Relaxed structures: Pm-3m NbIr3(110) on F-43m BAs(110)

3 cells of NbIr3(110) on 4 of BAs(110), with [1-11] along [1-10]; the film is strained by +0.4% and +0.4% in the plane and +0.0% along its normal. The learned potential PET-MAD placed the film on the substrate, for up to three pairs of terminations. DFT then relaxed up to 6 Å on each side of the interface, with the rest of the substrate held and the rest of the film rigid, and the same atoms of each slab alone.

The interface (56 As, 56 B, 45 Ir and 15 Nb atoms), relaxed in r2SCAN+rVV10:
172
Lattice="6.7606 0 0 0 9.5609 0 0 0 50.4" pbc="T T F"
As 3.377 1.116 7.27
As 6.757 1.116 7.27
As 3.377 5.897 7.27
As 6.757 5.897 7.27
B 1.687 2.119 7.797
B 5.068 2.119 7.797
B 1.687 6.899 7.797
B 5.068 6.899 7.797
As 1.69 3.611 9.111
As 5.07 3.611 9.111
B 3.379 4.776 9.096
B 6.76 4.776 9.096
As 1.69 8.392 9.111
As 5.07 8.392 9.111
B 3.379 9.556 9.096
B 6.76 9.556 9.096
As 0.003 1.188 10.797
As 3.383 1.188 10.797
B 1.693 2.383 10.814
B 5.073 2.383 10.814
As 0.003 5.969 10.797
As 3.383 5.969 10.797
B 1.693 7.164 10.814
B 5.073 7.164 10.814
B 0 0 12.489
B 3.38 0 12.489
As 1.69 3.585 12.489
As 5.07 3.585 12.489
B 0 4.78 12.489
B 3.38 4.78 12.489
As 1.69 8.366 12.489
As 5.07 8.366 12.489
As 0 1.195 14.18
As 3.38 1.195 14.18
B 1.69 2.39 14.18
B 5.07 2.39 14.18
As 0 5.976 14.18
As 3.38 5.976 14.18
B 1.69 7.171 14.18
B 5.07 7.171 14.18
B 0 0 15.87
B 3.38 0 15.87
As 1.69 3.585 15.87
As 5.07 3.585 15.87
B 0 4.78 15.87
B 3.38 4.78 15.87
As 1.69 8.366 15.87
As 5.07 8.366 15.87
As 0 1.195 17.56
As 3.38 1.195 17.56
B 1.69 2.39 17.56
B 5.07 2.39 17.56
As 0 5.976 17.56
As 3.38 5.976 17.56
B 1.69 7.171 17.56
B 5.07 7.171 17.56
B 0 0 19.25
B 3.38 0 19.25
As 1.69 3.585 19.25
As 5.07 3.585 19.25
B 0 4.78 19.25
B 3.38 4.78 19.25
As 1.69 8.366 19.25
As 5.07 8.366 19.25
As 0 1.195 20.94
As 3.38 1.195 20.94
B 1.69 2.39 20.94
B 5.07 2.39 20.94
As 0 5.976 20.94
As 3.38 5.976 20.94
B 1.69 7.171 20.94
B 5.07 7.171 20.94
B 0 0 22.63
B 3.38 0 22.63
As 1.69 3.585 22.63
As 5.07 3.585 22.63
B 0 4.78 22.63
B 3.38 4.78 22.63
As 1.69 8.366 22.63
As 5.07 8.366 22.63
As 0 1.195 24.32
As 3.38 1.195 24.32
B 1.69 2.39 24.32
B 5.07 2.39 24.32
As 0 5.976 24.32
As 3.38 5.976 24.32
B 1.69 7.171 24.32
B 5.07 7.171 24.32
As 1.695 3.594 26.047
As 5.056 3.597 25.958
B 3.379 4.783 26.031
B 6.758 4.757 25.976
As 1.698 8.367 26.049
As 5.055 8.38 25.965
B 0 9.535 25.985
B 3.377 9.56 26.017
As 6.747 1.183 27.626
B 5.083 2.388 27.572
As 6.751 5.983 27.6
B 5.087 7.194 27.596
As 3.394 1.192 27.727
B 1.671 2.343 27.696
B 1.687 7.114 27.699
As 3.414 5.968 27.771
As 5.354 3.472 29.265
As 5.443 8.249 29.326
B 6.572 0.408 29.534
B 6.503 5.185 29.459
B 3.143 0.261 29.577
B 3.178 5.106 29.7
As 1.58 2.831 29.756
As 1.711 7.538 29.804
Ir 1.541 0.382 30.824
Ir 1.429 5.118 30.824
Ir 6.087 1.947 30.984
Ir 3.715 3.559 30.976
Ir 5.961 6.605 30.984
Ir 3.715 8.397 30.951
Ir 3.792 1.15 32.347
Nb 3.793 5.898 32.281
Nb 5.962 9.104 32.337
Nb 1.467 2.729 32.444
Ir 5.971 4.308 32.426
Ir 1.456 7.511 32.367
Ir 1.491 0.327 33.682
Ir 5.993 1.911 33.719
Ir 3.734 3.536 33.715
Ir 1.482 5.136 33.698
Ir 5.996 6.721 33.716
Ir 3.739 8.31 33.685
Nb 3.732 1.133 35.024
Nb 5.999 4.324 35.049
Ir 1.488 2.729 35.082
Ir 3.737 5.923 35.061
Nb 1.49 7.51 35.065
Ir 5.991 9.097 35.059
Ir 1.486 0.338 36.44
Ir 5.992 1.932 36.443
Ir 3.739 3.525 36.44
Ir 1.485 5.119 36.443
Ir 5.993 6.712 36.44
Ir 3.738 8.306 36.443
Ir 3.74 1.135 37.816
Nb 1.486 2.728 37.816
Ir 5.993 4.322 37.816
Nb 3.739 5.915 37.816
Ir 1.486 7.509 37.816
Nb 5.993 9.102 37.816
Ir 1.482 0.339 39.19
Ir 5.994 1.929 39.19
Ir 3.736 3.526 39.19
Ir 1.487 5.116 39.19
Ir 5.989 6.713 39.19
Ir 3.74 8.303 39.19
Nb 3.736 1.135 40.562
Ir 1.485 2.726 40.579
Nb 5.99 4.322 40.562
Ir 3.739 5.913 40.579
Nb 1.483 7.509 40.562
Ir 5.992 9.1 40.579
Ir 1.474 0.343 42.014
Ir 5.998 1.923 42.013
Ir 3.728 3.53 42.014
Ir 1.491 5.11 42.013
Ir 5.981 6.717 42.014
Ir 3.745 8.297 42.013
Ir 3.741 1.131 43.155
Nb 1.484 2.726 43.164
Ir 5.995 4.318 43.155
Nb 3.738 5.913 43.164
Ir 1.488 7.505 43.155
Nb 5.991 9.1 43.164

The strained slab of Pm-3m NbIr3(110) alone (45 Ir and 15 Nb atoms), relaxed in r2SCAN+rVV10:
60
Lattice="6.7606 0 0 0 9.5609 0 0 0 25.6" pbc="T T F"
Ir 1.447 0.358 6.763
Ir 5.997 1.909 6.764
Ir 3.7 3.545 6.763
Ir 1.49 5.096 6.764
Ir 5.954 6.732 6.763
Ir 3.743 8.283 6.764
Nb 1.469 2.727 7.944
Nb 3.722 5.914 7.943
Nb 5.976 9.101 7.944
Ir 3.722 1.134 8.026
Ir 5.975 4.321 8.027
Ir 1.468 7.508 8.026
Ir 1.469 0.331 9.409
Ir 5.974 1.937 9.409
Ir 3.723 3.518 9.409
Ir 1.467 5.124 9.409
Ir 5.976 6.705 9.409
Ir 3.721 8.311 9.409
Nb 3.722 1.134 10.731
Nb 5.975 4.321 10.732
Nb 1.468 7.508 10.731
Ir 1.468 2.727 10.762
Ir 3.722 5.914 10.762
Ir 5.975 9.101 10.762
Ir 1.469 0.337 12.114
Ir 5.975 1.93 12.117
Ir 3.722 3.524 12.114
Ir 1.468 5.117 12.117
Ir 5.976 6.711 12.114
Ir 3.722 8.304 12.117
Ir 3.723 1.134 13.49
Nb 1.469 2.727 13.49
Ir 5.976 4.321 13.49
Nb 3.722 5.914 13.49
Ir 1.47 7.508 13.49
Nb 5.976 9.101 13.49
Ir 1.466 0.338 14.864
Ir 5.977 1.928 14.864
Ir 3.719 3.525 14.864
Ir 1.47 5.115 14.864
Ir 5.973 6.712 14.864
Ir 3.723 8.302 14.864
Nb 3.72 1.134 16.236
Nb 5.973 4.321 16.236
Nb 1.466 7.508 16.236
Ir 1.469 2.725 16.253
Ir 3.722 5.912 16.253
Ir 5.976 9.099 16.253
Ir 1.458 0.341 17.688
Ir 5.982 1.922 17.687
Ir 3.711 3.528 17.688
Ir 1.475 5.109 17.687
Ir 5.965 6.715 17.688
Ir 3.728 8.296 17.687
Ir 3.725 1.129 18.829
Nb 1.467 2.724 18.838
Ir 5.978 4.316 18.829
Nb 3.721 5.911 18.838
Ir 1.471 7.503 18.829
Nb 5.974 9.098 18.838

The interface (56 As, 56 B, 45 Ir and 15 Nb atoms), relaxed in r2SCAN+rVV10:
172
Lattice="6.7606 0 0 0 9.5609 0 0 0 50.4" pbc="T T F"
As 3.377 1.116 7.094
As 6.757 1.116 7.094
As 3.377 5.897 7.094
As 6.757 5.897 7.094
B 1.687 2.119 7.621
B 5.068 2.119 7.621
B 1.687 6.899 7.621
B 5.068 6.899 7.621
As 1.69 3.611 8.936
As 5.07 3.611 8.936
B 3.379 4.776 8.92
B 6.76 4.776 8.92
As 1.69 8.392 8.936
As 5.07 8.392 8.936
B 3.379 9.556 8.92
B 6.76 9.556 8.92
As 0.003 1.188 10.622
As 3.383 1.188 10.622
B 1.693 2.383 10.638
B 5.073 2.383 10.638
As 0.003 5.969 10.622
As 3.383 5.969 10.622
B 1.693 7.164 10.638
B 5.073 7.164 10.638
B 0 0 12.314
B 3.38 0 12.314
As 1.69 3.585 12.314
As 5.07 3.585 12.314
B 0 4.78 12.314
B 3.38 4.78 12.314
As 1.69 8.366 12.314
As 5.07 8.366 12.314
As 0 1.195 14.004
As 3.38 1.195 14.004
B 1.69 2.39 14.004
B 5.07 2.39 14.004
As 0 5.976 14.004
As 3.38 5.976 14.004
B 1.69 7.171 14.004
B 5.07 7.171 14.004
B 0 0 15.694
B 3.38 0 15.694
As 1.69 3.585 15.694
As 5.07 3.585 15.694
B 0 4.78 15.694
B 3.38 4.78 15.694
As 1.69 8.366 15.694
As 5.07 8.366 15.694
As 0 1.195 17.384
As 3.38 1.195 17.384
B 1.69 2.39 17.384
B 5.07 2.39 17.384
As 0 5.976 17.384
As 3.38 5.976 17.384
B 1.69 7.171 17.384
B 5.07 7.171 17.384
B 0 0 19.074
B 3.38 0 19.074
As 1.69 3.585 19.074
As 5.07 3.585 19.074
B 0 4.78 19.074
B 3.38 4.78 19.074
As 1.69 8.366 19.074
As 5.07 8.366 19.074
As 0 1.195 20.764
As 3.38 1.195 20.764
B 1.69 2.39 20.764
B 5.07 2.39 20.764
As 0 5.976 20.764
As 3.38 5.976 20.764
B 1.69 7.171 20.764
B 5.07 7.171 20.764
B 0 0 22.455
B 3.38 0 22.455
As 1.69 3.585 22.455
As 5.07 3.585 22.455
B 0 4.78 22.455
B 3.38 4.78 22.455
As 1.69 8.366 22.455
As 5.07 8.366 22.455
As 0 1.195 24.145
As 3.38 1.195 24.145
B 1.69 2.39 24.145
B 5.07 2.39 24.145
As 0 5.976 24.145
As 3.38 5.976 24.145
B 1.69 7.171 24.145
B 5.07 7.171 24.145
B 3.374 0.007 25.823
As 1.681 3.585 25.819
B 0.003 4.785 25.847
B 3.372 4.772 25.82
As 1.693 8.366 25.838
As 5.061 8.375 25.811
B 6.754 9.559 25.83
As 5.071 3.598 25.865
As 3.378 1.205 27.507
As 6.735 1.193 27.527
B 1.663 2.378 27.479
As 3.405 5.934 27.519
As 6.749 6.036 27.533
B 1.727 7.18 27.546
B 5.048 7.164 27.451
B 5.056 2.399 27.555
As 1.681 3.651 29.113
B 6.692 9.554 29.14
B 3.436 0.101 29.236
B 3.378 4.78 29.245
As 4.978 8.235 29.197
As 1.792 8.434 29.228
B 0.141 5.029 29.273
As 4.809 3.138 29.562
Ir 4.367 1.007 30.963
Ir 6.63 4.053 30.978
Nb 4.369 5.718 31.124
Ir 2.058 7.098 31.229
Nb 6.627 8.782 31.195
Nb 2.145 2.351 31.321
Ir 2.142 0.002 32.486
Ir 6.625 1.645 32.503
Ir 4.421 3.254 32.533
Ir 2.133 4.805 32.525
Ir 6.645 6.374 32.537
Ir 4.357 8.025 32.526
Nb 4.391 0.837 33.832
Ir 2.143 2.41 33.909
Nb 6.642 4.025 33.867
Ir 4.378 5.62 33.868
Nb 2.117 7.202 33.905
Ir 6.634 8.799 33.884
Ir 6.638 1.63 35.246
Ir 4.38 8.01 35.247
Ir 2.133 0.03 35.254
Ir 4.385 3.222 35.254
Ir 2.125 4.81 35.252
Ir 6.629 6.401 35.257
Ir 4.382 0.833 36.626
Nb 2.127 2.426 36.626
Ir 6.635 4.02 36.626
Nb 4.381 5.613 36.626
Ir 2.128 7.207 36.626
Nb 6.635 8.8 36.626
Ir 2.127 0.036 38.001
Ir 6.634 1.63 37.999
Ir 4.38 3.224 38.001
Ir 2.127 4.817 37.999
Ir 6.634 6.41 38.001
Ir 4.381 8.004 37.999
Nb 4.38 0.836 39.395
Ir 2.127 2.426 39.36
Nb 6.634 4.023 39.395
Ir 4.381 5.613 39.36
Nb 2.127 7.21 39.395
Ir 6.634 8.8 39.36
Ir 2.123 0.038 40.727
Ir 6.636 1.626 40.725
Ir 4.377 3.225 40.727
Ir 2.129 4.813 40.725
Ir 6.631 6.412 40.727
Ir 4.382 8 40.725
Ir 4.382 0.834 42.08
Ir 6.636 4.021 42.08
Ir 2.129 7.208 42.08
Nb 2.128 2.432 42.2
Nb 4.381 5.618 42.2
Nb 6.635 8.805 42.2
Ir 2.117 0.045 43.352
Ir 6.649 1.62 43.352
Ir 4.37 3.232 43.352
Ir 2.142 4.807 43.352
Ir 6.624 6.419 43.352
Ir 4.395 7.994 43.352

The strained slab of Pm-3m NbIr3(110) alone (45 Ir and 15 Nb atoms), relaxed in r2SCAN+rVV10:
60
Lattice="6.7606 0 0 0 9.5609 0 0 0 25.6" pbc="T T F"
Ir 4.358 0.887 6.769
Nb 2.105 2.481 6.779
Ir 6.612 4.074 6.769
Nb 4.358 5.668 6.779
Ir 2.105 7.261 6.769
Nb 6.612 8.855 6.779
Ir 2.102 0.093 7.889
Ir 6.614 1.681 7.888
Ir 4.355 3.28 7.889
Ir 2.107 4.868 7.888
Ir 6.609 6.468 7.889
Ir 4.361 8.055 7.888
Ir 2.105 2.481 9.333
Ir 4.358 5.668 9.333
Ir 6.612 8.855 9.333
Nb 4.358 0.888 9.384
Nb 6.612 4.075 9.384
Nb 2.104 7.261 9.384
Ir 2.104 0.091 10.728
Ir 6.612 1.684 10.728
Ir 4.357 3.278 10.728
Ir 2.105 4.871 10.728
Ir 6.611 6.465 10.728
Ir 4.359 8.058 10.728
Ir 4.359 0.887 12.113
Nb 2.105 2.481 12.112
Ir 6.612 4.074 12.113
Nb 4.358 5.667 12.112
Ir 2.105 7.261 12.113
Nb 6.612 8.854 12.112
Ir 2.104 0.091 13.488
Ir 6.612 1.684 13.486
Ir 4.357 3.278 13.488
Ir 2.105 4.871 13.486
Ir 6.611 6.465 13.488
Ir 4.358 8.058 13.486
Ir 2.104 2.481 14.847
Ir 4.358 5.668 14.847
Ir 6.611 8.854 14.847
Nb 4.357 0.89 14.881
Nb 6.611 4.077 14.881
Nb 2.104 7.264 14.881
Ir 2.101 0.092 16.213
Ir 6.613 1.68 16.212
Ir 4.354 3.279 16.213
Ir 2.106 4.867 16.212
Ir 6.608 6.466 16.213
Ir 4.36 8.054 16.212
Ir 4.36 0.888 17.567
Ir 6.613 4.075 17.567
Ir 2.106 7.262 17.567
Nb 2.105 2.486 17.686
Nb 4.358 5.673 17.686
Nb 6.612 8.86 17.686
Ir 2.094 0.099 18.839
Ir 6.626 1.674 18.838
Ir 4.347 3.286 18.839
Ir 2.119 4.861 18.838
Ir 6.601 6.473 18.839
Ir 4.372 8.048 18.838
